Relaxed structures: Fm-3m Xe(111) on I41/amd CaCrO4(100)

6 cells of Xe(111) on 2 of CaCrO4(100), with [1-21] along [010]; the film is strained by −3.6% and −3.7% in the plane and +2.1% along its normal. The learned potential PET-MAD placed the film on the substrate, for up to three pairs of terminations. DFT then relaxed up to 6 Å on each side of the interface, with the rest of the substrate held and the rest of the film rigid, and the same atoms of each slab alone.

The interface (Ca20Cr20O80Xe36), relaxed in r2SCAN+rVV10:
156
Lattice="0 7.2173 0 -12.5123 0 0 0 0 51.2" pbc="T T F"
O -9.941 3.602 6.644
O -3.684 3.602 6.644
O -10.39 7.202 6.643
O -4.134 7.202 6.643
O -8.338 1.289 7.818
O -2.082 1.289 7.818
O -11.992 2.297 7.821
O -5.735 2.297 7.821
O -11.995 4.896 7.831
O -5.739 4.896 7.831
O -8.335 5.907 7.834
O -2.079 5.907 7.834
Cr -10.974 3.598 7.874
Cr -4.718 3.598 7.874
Cr -9.357 7.206 7.873
Cr -3.1 7.206 7.873
Ca -7.874 3.598 7.994
Ca -1.618 3.598 7.994
Ca -12.459 7.207 7.993
Ca -6.203 7.207 7.993
O -10.006 3.594 9.213
O -3.75 3.594 9.213
O -10.325 7.212 9.213
O -4.069 7.212 9.213
O -6.808 0.003 10.222
O -0.552 0.003 10.222
O -7.263 3.6 10.222
O -1.007 3.6 10.222
O -8.81 1.297 11.525
O -2.554 1.297 11.525
O -11.522 2.306 11.532
O -5.266 2.306 11.532
Ca -9.397 3.607 11.501
Cr -6.262 3.605 11.522
Ca -3.14 3.607 11.501
Cr -0.006 3.605 11.522
O -11.525 4.906 11.522
O -5.269 4.906 11.522
O -8.805 5.914 11.521
O -2.548 5.914 11.521
Ca -10.934 7.215 11.499
Cr -7.812 7.216 11.521
Ca -4.678 7.215 11.499
Cr -1.556 7.216 11.521
O -6.811 0 12.815
O -0.554 0 12.815
O -7.266 3.609 12.815
O -1.01 3.609 12.815
O -10.394 0 13.805
O -4.138 0 13.805
O -9.939 3.609 13.805
O -3.683 3.609 13.805
Cr -9.384 0 15.114
Ca -6.256 0 15.114
Cr -3.128 0 15.114
Ca 0 0 15.114
O -8.375 1.309 15.114
O -2.119 1.309 15.114
O -11.958 2.299 15.114
O -5.702 2.299 15.114
Cr -10.948 3.609 15.114
Ca -7.82 3.609 15.114
Cr -4.692 3.609 15.114
Ca -1.564 3.609 15.114
O -11.958 4.918 15.114
O -5.702 4.918 15.114
O -8.375 5.908 15.114
O -2.119 5.908 15.114
O -10.394 0 16.424
O -4.138 0 16.424
O -9.939 3.609 16.424
O -3.683 3.609 16.424
O -6.811 0 17.413
O -0.554 0 17.413
O -7.266 3.609 17.413
O -1.01 3.609 17.413
Ca -10.936 0.001 18.732
Cr -7.812 0.004 18.707
Ca -4.68 0.002 18.732
O -8.807 1.305 18.701
O -2.554 1.299 18.713
O -11.525 2.307 18.704
O -5.267 2.313 18.717
Ca -9.397 3.611 18.732
Cr -6.265 3.613 18.708
Ca -3.141 3.61 18.732
Cr -0.008 3.607 18.708
O -11.523 4.908 18.714
O -5.27 4.913 18.701
O -8.81 5.922 18.717
O -2.551 5.916 18.704
Cr -1.556 7.216 18.708
O -6.81 0.01 20.008
O -7.268 3.623 20.008
O -1.011 3.603 20.008
O -0.554 7.209 20.009
O -10.33 0.048 21.018
O -10.006 3.577 21.018
O -3.748 3.66 21.018
O -4.074 7.184 21.019
Ca -12.46 0.016 22.257
Ca -6.205 0.005 22.256
O -2.079 1.313 22.34
O -5.745 2.317 22.34
Ca -7.876 3.614 22.256
Cr -4.724 3.615 22.349
Ca -1.619 3.625 22.256
O -12 4.921 22.339
O -8.335 5.925 22.339
Cr -9.356 0.007 22.351
Cr -3.1 0.014 22.351
Cr -10.979 3.623 22.35
O -8.338 1.307 22.452
O -11.998 2.324 22.454
O -5.743 4.914 22.451
O -2.081 5.932 22.454
O -4.13 0.075 23.584
O -3.695 3.559 23.582
O -9.951 3.673 23.585
O -10.384 7.182 23.587
Xe -6.041 1.841 26.05
Xe -1.836 1.793 26.045
Xe -12.284 5.423 26.042
Xe -8.095 5.461 26.058
Xe -3.924 5.417 26.443
Xe -10.2 1.845 26.473
Xe -12.304 0.65 29.889
Xe -8.086 0.642 29.913
Xe -3.942 0.662 29.891
Xe -6.016 4.238 29.907
Xe -10.18 4.29 29.894
Xe -1.831 4.259 29.94
Xe -12.26 3.047 33.509
Xe -8.089 3.047 33.509
Xe -3.919 3.047 33.509
Xe -10.175 6.655 33.509
Xe -6.004 6.655 33.509
Xe -1.833 6.655 33.509
Xe -10.175 1.844 37.116
Xe -6.004 1.844 37.116
Xe -1.833 1.844 37.116
Xe -12.26 5.453 37.116
Xe -8.089 5.453 37.116
Xe -3.919 5.453 37.116
Xe -12.259 0.636 40.72
Xe -8.088 0.636 40.72
Xe -3.918 0.636 40.72
Xe -10.174 4.244 40.72
Xe -6.003 4.244 40.72
Xe -1.832 4.244 40.72
Xe -12.259 3.046 44.325
Xe -8.088 3.046 44.325
Xe -3.917 3.046 44.325
Xe -10.174 6.654 44.325
Xe -6.003 6.654 44.325
Xe -1.832 6.654 44.325

The strained slab of Fm-3m Xe(111) alone (Xe36), relaxed in r2SCAN+rVV10:
36
Lattice="0 7.2173 0 -12.5123 0 0 0 0 32" pbc="T T F"
Xe -10.164 1.829 6.954
Xe -5.993 1.829 6.961
Xe -1.822 1.83 6.953
Xe -12.25 5.439 6.961
Xe -8.079 5.437 6.963
Xe -3.908 5.437 6.958
Xe -12.253 0.627 10.591
Xe -8.082 0.626 10.592
Xe -3.911 0.626 10.592
Xe -10.17 4.234 10.593
Xe -5.998 4.235 10.597
Xe -1.827 4.234 10.592
Xe -12.236 3.031 14.231
Xe -8.065 3.031 14.231
Xe -3.895 3.031 14.231
Xe -10.151 6.639 14.231
Xe -5.98 6.639 14.231
Xe -1.809 6.639 14.231
Xe -10.151 1.828 17.838
Xe -5.98 1.828 17.838
Xe -1.809 1.828 17.838
Xe -12.236 5.437 17.838
Xe -8.065 5.437 17.838
Xe -3.895 5.437 17.838
Xe -12.235 0.62 21.442
Xe -8.064 0.62 21.442
Xe -3.893 0.62 21.442
Xe -10.15 4.228 21.442
Xe -5.979 4.228 21.442
Xe -1.808 4.228 21.442
Xe -12.235 3.03 25.047
Xe -8.064 3.03 25.047
Xe -3.893 3.03 25.047
Xe -10.149 6.638 25.047
Xe -5.979 6.638 25.047
Xe -1.808 6.638 25.047
